Relaxed structures from a DFT study of gaseous Al(NEtMe)3; name: tris(ethylmethylamido)aluminium

They can include metastable forms and fragments. An ion may have rearranged or come apart. Learned potentials proposed many of the starting structures.

The neutral form of Al(NEtMe)3 (1 Al, 9 C, 24 H and 3 N atoms, singlet), relaxed in ωB97X-D3(BJ):
37
pbc="F F F"
Al -0.119 -0.183 -0.263
C -3.733 -1.538 0.092
C -2.848 -0.734 -0.863
N -1.459 -1.166 -0.9
C -1.262 -2.475 -1.496
H -4.761 -1.141 0.1
H -3.336 -1.491 1.119
H -3.79 -2.599 -0.199
H -2.876 0.326 -0.559
H -3.285 -0.775 -1.883
H -0.187 -2.692 -1.599
H -1.708 -2.527 -2.509
H -1.704 -3.297 -0.901
C 3.183 -0.114 1.864
C 2.629 -0.402 0.466
N 1.299 -0.992 0.446
C 1.244 -2.341 0.976
H 3.308 -1.037 2.452
H 4.17 0.372 1.798
H 2.507 0.552 2.423
H 2.601 0.539 -0.107
H 3.34 -1.064 -0.07
H 1.932 -3.023 0.437
H 0.226 -2.75 0.879
H 1.509 -2.39 2.049
C 1.536 3.374 0.021
C 0.453 2.468 0.611
N -0.201 1.592 -0.35
C -1.008 2.292 -1.333
H 2.314 2.779 -0.484
H 2.018 3.969 0.814
H 1.123 4.08 -0.715
H 0.902 1.843 1.4
H -0.305 3.101 1.117
H -0.408 2.955 -1.983
H -1.788 2.918 -0.854
H -1.517 1.572 -1.993

The cation of Al(NEtMe)3 (1 Al, 9 C, 24 H and 3 N atoms, charge +1, doublet), relaxed in ωB97X-D3(BJ):
37
pbc="F F F"
Al 0.127 0.16 0.048
C -2.37 -1.542 -0.699
C -1.38 -1.579 -1.851
N -0.153 -0.868 -1.567
C 0.906 -0.987 -2.539
H -3.309 -2.03 -0.998
H -2.624 -0.505 -0.419
H -1.981 -2.063 0.186
H -1.802 -1.122 -2.768
H -1.114 -2.614 -2.139
H 1.588 -0.128 -2.472
H 0.506 -1.089 -3.56
H 1.482 -1.905 -2.307
C 1.827 -0.441 3.421
C 0.446 -0.41 2.774
N 0.414 -0.914 1.394
C 0.636 -2.348 1.284
H 2.554 0.143 2.833
H 1.785 -0.015 4.434
H 2.213 -1.468 3.513
H -0.267 -0.996 3.383
H 0.062 0.625 2.775
H 1.652 -2.642 1.596
H 0.511 -2.688 0.242
H -0.083 -2.912 1.906
C -1.262 2.049 -2.103
C -0.416 2.784 -1.076
N 0.267 1.892 -0.146
C 1.078 2.63 0.826
H -0.644 1.432 -2.774
H -1.808 2.764 -2.736
H -2.021 1.411 -1.617
H 0.332 3.409 -1.597
H -1.058 3.481 -0.506
H 0.456 3.294 1.452
H 1.83 3.253 0.312
H 1.62 1.943 1.494

The anion of Al(NEtMe)3 (1 Al, 9 C, 24 H and 3 N atoms, charge -1, doublet), relaxed in ωB97X-D3(BJ):
37
pbc="F F F"
Al 0.247 -0.347 -1.213
C -2.701 -1.15 0.875
C -2.522 -0.615 -0.556
N -1.406 -1.182 -1.273
C -1.648 -2.503 -1.785
H -3.573 -0.689 1.374
H -1.8 -0.929 1.47
H -2.848 -2.243 0.881
H -2.382 0.479 -0.499
H -3.47 -0.779 -1.12
H -0.781 -2.839 -2.38
H -2.538 -2.537 -2.455
H -1.82 -3.278 -1.002
C 2.873 -0.045 1.905
C 2.578 -0.425 0.446
N 1.258 -0.964 0.22
C 1.085 -2.295 0.741
H 2.806 -0.919 2.574
H 3.89 0.375 2.007
H 2.152 0.708 2.261
H 2.697 0.476 -0.181
H 3.369 -1.137 0.106
H 1.846 -3.015 0.355
H 0.093 -2.681 0.459
H 1.143 -2.344 1.851
C 0.996 3.181 0.621
C -0.027 2.062 0.37
N 0.028 1.474 -0.946
C -0.49 2.326 -1.983
H 2.02 2.796 0.49
H 0.904 3.583 1.646
H 0.86 4.021 -0.081
H 0.139 1.264 1.112
H -1.046 2.474 0.577
H 0.101 3.256 -2.139
H -1.54 2.651 -1.783
H -0.493 1.788 -2.946
